Relaxed structures from a DFT study of these cases:
- the reaction Li* + F* + Hhfac(g) → Li(hfac)* + HF(g) at a top Li atom (originally bonded to 5 F) on LiF(100)
- the reaction Li(hfac)* → Li vacancy + Li(hfac)(g) at a top Li atom (originally bonded to 5 F) on LiF(100)
- the reaction Li* + F* → Li vacancy + LiF(g) at a top Li atom (originally bonded to 5 F) on LiF(100)
- the reaction Li* + F* + Hhfac(g) → Li vacancy + Li(hfac)(g) + HF(g) at a top Li atom (originally bonded to 5 F) on LiF(100)
- the etch reaction LiF(s) + Hhfac(g) → Li(hfac)(g) + HF(g) of bulk LiF (Fm-3m)
- a top Li atom (originally bonded to 5 F) carrying 1 hfac (the surface has 1 F fewer) on LiF(100)

They can include metastable forms and reference structures, such as a clean host or a free molecule. Learned potentials proposed many of the starting structures, and made any amorphous part.

A slab (C5F80HLi75O2), relaxed in r2SCAN+rVV10 with the first 60 atoms held:
163
Lattice="11.5842 0 0 -5.4514 10.2214 0 0 0 27.5" pbc="T T F"
F 0 0 6
F 2.726 0.682 6
F 5.452 1.363 6
F 8.177 2.044 6
F -0.681 2.726 6
F 2.045 3.407 6
F 4.77 4.088 6
F 7.496 4.77 6
F -1.363 5.451 6
F 1.363 6.133 6
F 4.089 6.814 6
F 6.814 7.496 6
F -2.044 8.177 6
F 0.682 8.859 6
F 3.407 9.54 6
Li 7.155 0.34 6.057
Li 9.881 1.022 6.057
Li 1.022 1.703 6.057
Li 3.748 2.385 6.057
Li 6.473 3.066 6.057
Li 9.199 3.748 6.058
Li 0.341 4.429 6.057
Li 3.066 5.111 6.057
Li 5.792 5.792 6.057
Li -3.066 6.473 6.057
Li -0.341 7.155 6.058
Li 2.385 7.836 6.057
Li 5.111 8.518 6.057
Li -3.748 9.199 6.057
Li -1.022 9.881 6.058
Li 0 0 7.998
F 7.155 0.341 8.009
Li 2.725 0.681 7.998
F 9.881 1.022 8.008
Li 5.451 1.363 7.999
F 1.023 1.704 8.008
Li 8.177 2.044 7.998
F 3.748 2.385 8.009
Li -0.682 2.725 7.998
F 6.474 3.067 8.008
Li 2.044 3.407 7.998
F 9.2 3.748 8.008
Li 4.77 4.088 7.998
F 0.341 4.429 8.008
Li 7.495 4.77 7.998
F 3.067 5.111 8.009
Li -1.363 5.451 7.998
F 5.793 5.792 8.008
Li 1.363 6.133 7.998
F -3.066 6.474 8.008
Li 4.088 6.814 7.998
F -0.34 7.155 8.008
Li 6.814 7.495 7.998
F 2.385 7.837 8.009
Li -2.045 8.177 7.998
F 5.111 8.518 8.008
Li 0.681 8.858 7.998
F -3.747 9.199 8.008
Li 3.407 9.54 7.998
F -1.022 9.881 8.008
Li 7.156 0.348 9.999
F 2.718 0.68 9.988
Li 9.878 1.023 10.001
F 5.45 1.365 9.989
Li 1.02 1.699 9.994
F 8.178 2.042 9.991
Li 3.75 2.384 9.997
F -0.675 2.722 9.989
Li 6.472 3.067 10.002
F 2.045 3.413 9.996
Li 9.201 3.747 9.994
F 4.766 4.098 9.996
Li 0.34 4.431 9.997
F 7.493 4.773 9.994
Li 3.06 5.098 9.984
F -1.356 5.453 9.989
Li 5.807 5.786 9.99
F 1.373 6.138 9.998
Li -3.067 6.478 9.998
F 4.087 6.819 9.967
Li -0.341 7.153 9.996
F 6.805 7.495 9.998
Li 2.376 7.845 9.986
F -2.043 8.179 9.99
Li 5.122 8.527 9.986
F 0.688 8.856 9.998
Li -3.75 9.193 10.001
F 3.411 9.528 10.004
Li -1.027 9.886 9.992
F 6.126 10.211 10.002
Li 4.109 6.804 11.83
F 7.152 0.341 11.973
Li 2.719 0.68 11.986
F 9.885 1.012 11.98
Li 5.45 1.382 11.994
F 1.017 1.699 11.977
Li 8.17 2.056 11.996
F 3.732 2.382 11.966
Li -0.682 2.72 11.987
F 6.471 3.068 11.975
Li 2.04 3.393 11.983
F 9.221 3.74 11.957
Li 4.785 4.109 12.011
F 0.356 4.433 11.982
Li 7.482 4.775 11.989
F 3.077 5.151 12.009
Li -1.361 5.448 11.983
F 5.756 5.817 11.996
Li 1.375 6.141 12.006
F -3.057 6.485 11.964
F -0.326 7.155 11.976
Li 6.799 7.465 12.04
F 2.425 7.814 12.028
Li -2.049 8.18 11.985
F 5.092 8.474 12.044
Li 0.667 8.874 11.979
F -3.76 9.196 11.985
Li 3.411 9.536 12.01
F -1.034 9.888 11.964
Li 6.131 10.213 12.002
Li 7.14 0.379 13.929
Li 9.865 1.037 13.94
Li 1.016 1.695 13.942
Li 3.753 2.36 13.927
Li 9.204 3.747 13.925
F 4.698 4.081 13.917
Li 0.322 4.419 13.935
F 7.576 4.766 13.882
Li -3.045 6.468 13.919
Li -0.359 7.163 13.929
F 0.635 8.885 13.939
Li -3.728 9.193 13.943
Li -1.034 9.892 13.927
F 0.005 0.011 14.008
F 2.724 0.676 13.981
F 5.445 1.375 13.983
F 8.177 2.04 13.983
F -0.688 2.726 13.982
Li 6.477 3.097 14.012
F 2.016 3.383 13.993
Li 3.007 4.977 13.963
F -1.327 5.462 13.979
F 1.429 6.145 14.008
F 6.828 7.496 14.02
Li 2.257 7.938 14.003
F -2.043 8.175 13.977
Li 5.172 8.595 14.042
F 3.405 9.533 13.958
Li 5.93 5.681 14.3
O 4.252 6.848 15.031
O 6.081 4.709 16.04
F 2.105 8.217 16.089
C 4.01 6.797 16.283
F 3.982 9.109 16.724
C 3.225 8.003 16.825
C 5.306 4.814 16.989
C 4.362 5.844 17.219
F 4.678 2.618 17.548
C 5.373 3.673 18.027
F 2.835 7.892 18.094
F 6.629 3.272 18.23
H 3.929 5.921 18.204
F 4.844 3.997 19.216

A slab (C5F80HLi75O2), relaxed in r2SCAN+rVV10 with the first 60 atoms held:
163
Lattice="11.5842 0 0 -5.4514 10.2214 0 0 0 27.5" pbc="T T F"
F 0 0 6
F 2.726 0.682 6
F 5.452 1.363 6
F 8.177 2.044 6
F -0.681 2.726 6
F 2.045 3.407 6
F 4.77 4.088 6
F 7.496 4.77 6
F -1.363 5.451 6
F 1.363 6.133 6
F 4.089 6.814 6
F 6.814 7.496 6
F -2.044 8.177 6
F 0.682 8.859 6
F 3.407 9.54 6
Li 7.155 0.34 6.057
Li 9.881 1.022 6.057
Li 1.022 1.703 6.057
Li 3.748 2.385 6.057
Li 6.473 3.066 6.057
Li 9.199 3.748 6.058
Li 0.341 4.429 6.057
Li 3.066 5.111 6.057
Li 5.792 5.792 6.057
Li -3.066 6.473 6.057
Li -0.341 7.155 6.058
Li 2.385 7.836 6.057
Li 5.111 8.518 6.057
Li -3.748 9.199 6.057
Li -1.022 9.881 6.058
Li 0 0 7.998
F 7.155 0.341 8.009
Li 2.725 0.681 7.998
F 9.881 1.022 8.008
Li 5.451 1.363 7.999
F 1.023 1.704 8.008
Li 8.177 2.044 7.998
F 3.748 2.385 8.009
Li -0.682 2.725 7.998
F 6.474 3.067 8.008
Li 2.044 3.407 7.998
F 9.2 3.748 8.008
Li 4.77 4.088 7.998
F 0.341 4.429 8.008
Li 7.495 4.77 7.998
F 3.067 5.111 8.009
Li -1.363 5.451 7.998
F 5.793 5.792 8.008
Li 1.363 6.133 7.998
F -3.066 6.474 8.008
Li 4.088 6.814 7.998
F -0.34 7.155 8.008
Li 6.814 7.495 7.998
F 2.385 7.837 8.009
Li -2.045 8.177 7.998
F 5.111 8.518 8.008
Li 0.681 8.858 7.998
F -3.747 9.199 8.008
Li 3.407 9.54 7.998
F -1.022 9.881 8.008
F 0.002 0.002 9.991
Li 7.157 0.342 9.997
F 2.729 0.674 9.99
Li 9.88 1.02 9.996
F 5.457 1.368 9.997
Li 1.029 1.701 9.994
F 8.176 2.056 9.999
Li 3.747 2.387 9.998
F -0.687 2.731 9.998
Li 6.465 3.055 9.984
F 2.047 3.406 9.99
Li 9.211 3.743 9.987
F 4.78 4.088 9.995
Li 0.346 4.433 9.998
F 7.501 4.769 9.966
Li 3.067 5.109 10
F -1.375 5.45 10.004
Li 5.779 5.803 9.989
F 1.361 6.133 9.99
Li -3.065 6.488 9.987
F 4.093 6.813 9.993
Li -0.339 7.153 10
F 6.82 7.487 9.998
Li 2.384 7.838 9.995
F -2.05 8.166 10.002
Li 5.115 8.518 9.998
F 0.676 8.863 9.989
Li -3.753 9.193 10.002
F 3.406 9.546 9.99
Li -1.025 9.877 9.995
Li 7.478 4.783 11.827
F 7.151 0.357 11.982
Li 2.727 0.675 11.987
F 9.875 1.033 11.976
Li 5.442 1.354 11.985
F 1.035 1.696 11.965
Li 8.179 2.059 12.009
F 3.755 2.373 11.969
Li -0.662 2.721 11.981
F 6.504 3.096 12.014
Li 2.061 3.414 11.993
F 9.159 3.773 12.027
Li 4.779 4.115 12.012
F 0.342 4.427 11.971
F 3.07 5.11 11.976
Li -1.368 5.451 12.009
F 5.831 5.771 11.993
Li 1.374 6.132 11.993
F -3.096 6.435 12.044
Li 4.102 6.803 11.99
F -0.351 7.155 11.977
Li 6.794 7.466 12.043
F 2.368 7.852 11.955
Li -2.05 8.172 12.002
F 5.116 8.529 11.964
Li 0.676 8.857 11.986
F -3.745 9.185 11.986
Li 3.404 9.54 11.983
F -1.024 9.874 11.977
Li -5.447 10.217 11.986
Li 7.155 0.319 13.935
Li 9.894 1.009 13.928
Li 1.037 1.7 13.927
Li 3.725 2.383 13.928
F -0.636 2.697 13.937
F 4.797 4.028 13.929
Li 0.381 4.435 13.928
F 4.047 6.88 13.885
Li -0.32 7.15 13.939
Li 2.379 7.841 13.915
Li 5.095 8.529 13.923
Li -3.764 9.213 13.943
Li -1.025 9.871 13.942
F 2.722 0.678 13.98
F 5.445 1.329 13.995
F 8.159 2.105 14.006
Li 6.387 2.954 13.966
F 2.056 3.409 13.982
Li 9.346 3.686 14.01
Li 3.089 5.128 14.009
F -1.366 5.447 13.956
F 1.358 6.133 13.976
Li -3.023 6.563 14.039
F 6.808 7.503 14.021
F -2.037 8.186 14.006
F 0.684 8.854 13.979
F 3.4 9.574 13.977
F 6.13 10.219 13.977
Li 5.628 5.86 14.32
O 7.465 4.925 15.047
F -1.898 3.679 16.09
O 4.73 5.562 16.067
C 7.543 4.701 16.3
F -1.98 5.757 16.724
C 8.98 4.57 16.831
C 5.193 4.943 17.025
C 6.544 4.583 17.247
F 3.404 3.52 17.587
F 9.073 4.174 18.099
C 4.158 4.519 18.091
H 6.82 4.247 18.233
F 3.339 5.53 18.397
F 4.708 4.074 19.231

A slab (C5F80HLi75O2), relaxed in r2SCAN+rVV10 with the first 60 atoms held:
163
Lattice="11.5842 0 0 -5.4514 10.2214 0 0 0 27.5" pbc="T T F"
F 0 0 6
F 2.726 0.682 6
F 5.452 1.363 6
F 8.177 2.044 6
F -0.681 2.726 6
F 2.045 3.407 6
F 4.77 4.088 6
F 7.496 4.77 6
F -1.363 5.451 6
F 1.363 6.133 6
F 4.089 6.814 6
F 6.814 7.496 6
F -2.044 8.177 6
F 0.682 8.859 6
F 3.407 9.54 6
Li 7.155 0.34 6.057
Li 9.881 1.022 6.057
Li 1.022 1.703 6.057
Li 3.748 2.385 6.057
Li 6.473 3.066 6.057
Li 9.199 3.748 6.058
Li 0.341 4.429 6.057
Li 3.066 5.111 6.057
Li 5.792 5.792 6.057
Li -3.066 6.473 6.057
Li -0.341 7.155 6.058
Li 2.385 7.836 6.057
Li 5.111 8.518 6.057
Li -3.748 9.199 6.057
Li -1.022 9.881 6.058
Li 0 0 7.998
F 7.155 0.341 8.009
Li 2.725 0.681 7.998
F 9.881 1.022 8.008
Li 5.451 1.363 7.999
F 1.023 1.704 8.008
Li 8.177 2.044 7.998
F 3.748 2.385 8.009
Li -0.682 2.725 7.998
F 6.474 3.067 8.008
Li 2.044 3.407 7.998
F 9.2 3.748 8.008
Li 4.77 4.088 7.998
F 0.341 4.429 8.008
Li 7.495 4.77 7.998
F 3.067 5.111 8.009
Li -1.363 5.451 7.998
F 5.793 5.792 8.008
Li 1.363 6.133 7.998
F -3.066 6.474 8.008
Li 4.088 6.814 7.998
F -0.34 7.155 8.008
Li 6.814 7.495 7.998
F 2.385 7.837 8.009
Li -2.045 8.177 7.998
F 5.111 8.518 8.008
Li 0.681 8.858 7.998
F -3.747 9.199 8.008
Li 3.407 9.54 7.998
F -1.022 9.881 8.008
Li 7.153 0.34 9.996
F 2.731 0.686 9.997
Li 9.888 1.02 9.993
F 5.451 1.374 9.999
Li 1.021 1.705 9.998
F 8.172 2.05 9.998
Li 3.74 2.374 9.984
F -0.679 2.725 9.99
Li 6.486 3.062 9.986
F 2.054 3.407 9.996
Li 9.204 3.752 9.999
F 4.775 4.089 9.966
Li 0.341 4.428 10.001
F 7.484 4.768 10.004
Li 3.054 5.122 9.991
F -1.365 5.451 9.991
Li 5.795 5.806 9.987
F 1.367 6.132 9.994
Li -3.064 6.471 10.002
F 4.093 6.806 9.998
Li -0.343 7.156 9.996
F 6.809 7.484 10.002
Li 2.389 7.838 9.998
F -2.05 8.181 9.99
Li 5.106 8.512 10.002
F 0.68 8.865 9.99
Li -3.75 9.194 9.994
F 3.408 9.542 9.991
Li -1.02 9.881 9.997
F -5.448 10.214 9.989
Li 4.753 4.102 11.827
F 7.148 0.354 11.977
Li 2.716 0.671 11.983
F 9.892 1.015 11.965
Li 5.453 1.378 12.006
F 1.029 1.689 11.968
Li 8.198 2.04 11.979
F 3.778 2.414 12.012
Li -0.665 2.735 11.993
F 6.435 3.092 12.028
Li 2.053 3.433 12.011
F 9.2 3.746 11.973
F 0.344 4.428 11.977
Li 7.491 4.771 12.012
F 3.106 5.09 11.994
Li -1.349 5.45 11.998
F 5.763 5.754 12.044
Li 1.375 6.124 11.99
F -3.077 6.472 11.981
Li 4.069 6.787 12.041
F -0.358 7.171 11.957
Li 6.809 7.49 12.003
F 2.39 7.85 11.965
Li -2.049 8.174 11.988
F 5.113 8.504 11.985
Li 0.678 8.859 11.984
F -3.749 9.192 11.977
Li 3.411 9.536 11.985
F -1.026 9.897 11.982
Li 6.134 10.214 11.986
Li 7.17 0.328 13.929
Li 9.897 1.018 13.927
Li 0.997 1.699 13.919
F 8.223 2.016 13.939
F 2.071 3.341 13.921
Li 9.243 3.752 13.934
F 1.323 6.203 13.883
Li -3.046 6.468 13.942
Li -0.344 7.158 13.922
Li 2.371 7.85 13.925
Li 5.094 8.533 13.943
Li -3.752 9.19 13.941
Li -1.022 9.86 13.936
F 2.718 0.645 13.995
F 5.431 1.428 14.009
Li 3.658 2.27 13.961
F -0.67 2.725 13.986
Li 6.626 3.002 14.005
Li 0.37 4.446 14.025
F 7.491 4.764 13.961
F -1.365 5.45 13.986
Li 5.832 5.882 14.044
F 4.083 6.826 14.02
F 6.822 7.505 14.008
F -2.041 8.172 13.981
F 0.673 8.896 13.978
F 3.405 9.54 13.978
F 6.129 10.216 13.978
Li 2.908 5.183 14.304
O 4.726 4.252 15.037
O 1.99 4.872 16.041
F 6.942 2.986 16.092
C 4.791 3.995 16.284
F 6.84 5.058 16.742
C 6.221 3.867 16.832
C 2.431 4.208 16.979
C 3.777 3.838 17.211
F 0.447 3.013 17.401
C 1.372 3.774 18.015
F 6.301 3.461 18.098
H 4.038 3.464 18.188
F 0.745 4.84 18.53
F 1.873 3.06 19.034

A molecule (C5F6HLiO2), relaxed in r2SCAN+rVV10:
15
C5F6HLiO2
Li -1.968 0.719 1.755
O -0.381 -0.04 2.111
C 0.407 -0.305 1.173
C 1.727 -0.95 1.631
F 2.378 -0.125 2.466
F 1.478 -2.089 2.295
F 2.558 -1.242 0.619
C 0.219 -0.081 -0.195
C -0.954 0.504 -0.686
C -1.084 0.715 -2.205
F -0.008 0.305 -2.894
F -2.147 0.044 -2.674
F -1.269 2.016 -2.476
O -1.95 0.892 -0.033
H 0.994 -0.365 -0.887
